Relaxed structures: Im-3m Li(111) on Pm-3m ScPt3(111)

4 cells of Li(111) on 3 of ScPt3(111), with [1-10] along [1-21]; the film is strained by −0.9% and −0.9% in the plane and +0.6% along its normal. The learned potential PET-MAD placed the film on the substrate, for up to three pairs of terminations. DFT then relaxed up to 6 Å on each side of the interface, with the rest of the substrate held and the rest of the film rigid, and the same atoms of each slab alone.

The interface (Li48Pt54Sc18), relaxed in r2SCAN+rVV10:
120
Lattice="0 9.7329 0 -8.4289 -4.8664 0 0 0 38.4" pbc="T T F"
Sc -5.623 -3.241 7.422
Sc -2.813 1.626 7.422
Sc -0.004 6.492 7.422
Pt -7.052 -0.822 7.451
Pt -4.189 -0.824 7.451
Pt -1.433 -0.822 7.451
Pt -5.622 1.657 7.452
Pt -0.002 1.657 7.452
Pt -6.999 4.043 7.451
Pt -4.242 4.044 7.451
Pt -1.38 4.043 7.451
Pt -2.812 6.524 7.452
Pt -7.022 -4.05 9.732
Pt -5.62 -1.621 9.731
Sc -2.811 -1.62 9.693
Pt -7.027 0.815 9.731
Pt -4.213 0.816 9.732
Pt -1.408 0.815 9.731
Sc -5.62 3.246 9.693
Pt -2.81 3.245 9.731
Sc -0.001 3.246 9.693
Pt -4.217 5.682 9.731
Pt -1.403 5.683 9.732
Pt -0.001 8.111 9.731
Pt -7.024 -2.433 12.003
Pt -4.215 -2.433 12.003
Sc -5.619 0 12.003
Pt -2.81 0 12.003
Sc 0 0 12.003
Pt -7.024 2.433 12.003
Pt -4.215 2.433 12.003
Pt -1.405 2.433 12.003
Pt -5.619 4.866 12.003
Sc -2.81 4.866 12.003
Pt 0 4.866 12.003
Pt -1.405 7.3 12.003
Sc -5.619 -3.244 14.297
Pt -7.024 -0.811 14.297
Pt -4.215 -0.811 14.297
Pt -1.405 -0.811 14.297
Pt -5.619 1.622 14.297
Sc -2.81 1.622 14.297
Pt 0 1.622 14.297
Pt -7.024 4.055 14.297
Pt -4.215 4.055 14.297
Pt -1.405 4.055 14.297
Pt -2.81 6.489 14.297
Sc 0 6.489 14.297
Pt -7.007 -4.044 16.575
Pt -5.613 -1.641 16.575
Pt -7.031 0.816 16.578
Pt -4.197 0.818 16.571
Pt -1.411 0.817 16.573
Pt -2.809 3.225 16.572
Pt -4.225 5.68 16.576
Pt -1.387 5.685 16.576
Pt 0.001 8.092 16.574
Sc -2.812 -1.618 16.675
Sc -5.612 3.245 16.68
Sc -0.001 3.239 16.676
Sc -5.607 -0.006 18.681
Sc -8.418 4.864 18.678
Sc -2.807 4.86 18.679
Pt -7.005 -2.436 18.992
Pt -8.423 0.005 18.979
Pt -2.804 0.015 18.982
Pt -7.028 2.425 18.978
Pt -4.191 2.417 18.991
Pt -1.415 2.422 18.986
Pt -5.618 4.879 18.993
Pt -4.215 7.285 18.987
Pt -1.391 7.293 18.984
Li -5.592 3.22 20.939
Li -2.807 -1.582 20.952
Li -0.038 3.231 20.96
Li -7.007 -3.903 21.108
Li -5.499 -1.734 21.086
Li -4.147 0.791 21.113
Li -7.093 0.914 21.079
Li -1.437 0.86 21.067
Li -2.848 3.206 21.101
Li -4.353 5.632 21.107
Li -1.275 5.685 21.069
Li -0.043 8.002 21.091
Li -6.937 -0.832 23.323
Li -6.886 4.109 23.324
Li -2.785 6.538 23.321
Li -2.686 1.652 23.441
Li -5.532 1.616 23.837
Li -1.286 8.963 23.834
Li -1.328 4.122 23.854
Li -5.527 6.523 23.964
Li -8.331 1.661 24.719
Li -8.347 -3.209 24.79
Li -4.101 -0.771 24.778
Li -4.12 4.079 24.779
Li -6.925 -0.77 26.138
Li -2.711 1.663 26.138
Li -6.925 4.096 26.138
Li -2.711 6.529 26.138
Li -5.514 1.662 27.017
Li -1.3 4.096 27.017
Li -5.514 6.529 27.017
Li -1.3 8.962 27.017
Li -8.323 -3.203 28.151
Li -4.108 -0.77 28.151
Li -8.323 1.663 28.151
Li -4.108 4.096 28.151
Li -6.921 -0.773 29.173
Li -2.706 1.66 29.173
Li -6.921 4.093 29.173
Li -2.706 6.527 29.173
Li -5.513 1.666 29.841
Li -1.299 4.099 29.841
Li -5.513 6.532 29.841
Li -1.299 8.965 29.841
Li -8.321 -3.203 31.207
Li -4.107 -0.769 31.207
Li -8.321 1.664 31.207
Li -4.107 4.097 31.207

The strained slab of Im-3m Li(111) alone (Li48), relaxed in r2SCAN+rVV10:
48
Lattice="0 9.7329 0 -8.4289 -4.8664 0 0 0 25.6" pbc="T T F"
Li -6.904 -0.775 7.091
Li -2.69 1.659 7.091
Li -6.904 4.092 7.091
Li -2.69 6.525 7.091
Li -5.497 1.662 8.352
Li -1.283 4.095 8.352
Li -5.497 6.528 8.352
Li -1.283 8.961 8.352
Li -8.308 -3.209 9.068
Li -4.094 -0.775 9.068
Li -8.308 1.658 9.068
Li -4.094 4.091 9.068
Li -6.905 -0.781 10.185
Li -2.69 1.653 10.185
Li -6.905 4.086 10.185
Li -2.69 6.519 10.185
Li -5.497 1.654 11.27
Li -1.283 4.087 11.27
Li -5.497 6.52 11.27
Li -1.283 8.953 11.27
Li -8.306 -3.215 12.202
Li -4.092 -0.782 12.202
Li -8.306 1.652 12.202
Li -4.092 4.085 12.202
Li -6.902 -0.785 13.316
Li -2.687 1.648 13.316
Li -6.902 4.082 13.316
Li -2.687 6.515 13.316
Li -5.491 1.648 14.195
Li -1.276 4.081 14.195
Li -5.491 6.514 14.195
Li -1.276 8.947 14.195
Li -8.299 -3.218 15.329
Li -4.085 -0.785 15.329
Li -8.299 1.649 15.329
Li -4.085 4.082 15.329
Li -6.898 -0.788 16.351
Li -2.683 1.646 16.351
Li -6.898 4.079 16.351
Li -2.683 6.512 16.351
Li -5.49 1.651 17.019
Li -1.275 4.084 17.019
Li -5.49 6.518 17.019
Li -1.275 8.951 17.019
Li -8.298 -3.217 18.385
Li -4.084 -0.784 18.385
Li -8.298 1.649 18.385
Li -4.084 4.083 18.385
